Relaxed structures: In0.5Ga0.5P/In0.5Al0.1875Ga0.3125P on GaAs(001)

Each layer is strained to the substrate's lattice, and an alloy is one quasirandom cell.

A superlattice of the two layers (Al4Ga18In26P48), relaxed in r2SCAN:
96
Lattice="7.9917 0 0 0 7.9917 0 0 0 34.0013" pbc="T T T"
Ga 4.026 4.026 0.704
Ga 7.955 4.034 0.691
Ga 4.035 7.95 0.714
In 7.958 7.954 0.705
P 1.994 4.02 1.939
P 2.109 7.975 2.049
P 5.99 4.08 2.054
P 5.886 7.893 2.166
In 2.043 2.04 3.501
In 5.96 2.028 3.537
Ga 5.953 5.949 3.504
In 2.032 5.958 3.536
P 7.873 5.988 4.861
P 0.015 1.99 4.98
P 4.111 5.884 4.983
P 3.992 2.109 5.101
Ga 4.037 4.035 6.446
In 7.958 4.028 6.438
In 7.949 7.946 6.442
In 4.032 7.957 6.442
P 2.106 4.105 7.796
P 5.89 3.998 7.91
P 1.995 7.878 7.911
P 5.989 0.004 8.025
In 2.03 2.03 9.25
Ga 2.035 5.955 9.245
Ga 5.954 2.035 9.269
Ga 5.962 5.963 9.257
P 0.003 5.888 10.501
P 7.883 2.105 10.608
P 3.998 5.989 10.608
P 4.1 1.994 10.715
Ga 7.954 4.033 11.946
Ga 4.024 4.025 11.958
Ga 4.033 7.953 11.97
In 7.959 7.958 11.964
P 1.993 3.991 13.194
P 2.109 0.01 13.307
P 5.989 4.104 13.304
P 5.884 7.877 13.418
In 2.043 2.04 14.792
In 5.962 2.03 14.76
In 2.028 5.958 14.761
Ga 5.951 5.951 14.776
P 7.889 5.989 16.113
P 7.981 1.994 16.237
P 4.088 5.885 16.233
P 4.023 2.107 16.356
Ga 4.037 4.034 17.696
In 7.955 4.032 17.698
In 7.947 7.948 17.698
In 4.033 7.955 17.701
P 2.109 4.025 19.041
P 5.884 4.096 19.166
P 1.993 7.98 19.161
P 5.992 7.893 19.287
In 2.041 2.044 20.605
In 5.96 2.036 20.635
In 2.037 5.962 20.642
Al 5.959 5.958 20.621
P 7.881 5.881 21.984
P 0.011 2.107 22.092
P 4.112 5.994 22.099
P 3.993 1.997 22.202
Ga 4.025 4.024 23.442
Ga 7.957 4.028 23.432
In 7.959 7.96 23.439
Ga 4.031 7.963 23.454
P 1.995 4.107 24.691
P 5.99 4.003 24.797
P 2.106 7.886 24.799
P 5.886 0.007 24.906
In 2.03 2.035 26.148
Al 2.032 5.961 26.141
Ga 5.955 2.041 26.154
Al 5.963 5.968 26.15
P 0.003 5.993 27.373
P 7.879 1.998 27.491
P 3.998 5.884 27.491
P 4.104 2.103 27.605
Ga 4.033 4.03 28.958
In 7.957 4.032 28.961
In 4.03 7.956 28.963
In 7.949 7.954 28.961
P 2.108 3.988 30.306
P 1.993 0.013 30.426
P 5.882 4.115 30.422
P 5.991 7.876 30.545
In 2.042 2.04 31.907
In 5.961 2.036 31.868
In 2.035 5.958 31.87
Al 5.957 5.958 31.897
P 7.898 5.882 33.239
P 7.976 2.106 33.36
P 4.089 5.989 33.353
P 4.025 1.992 33.471
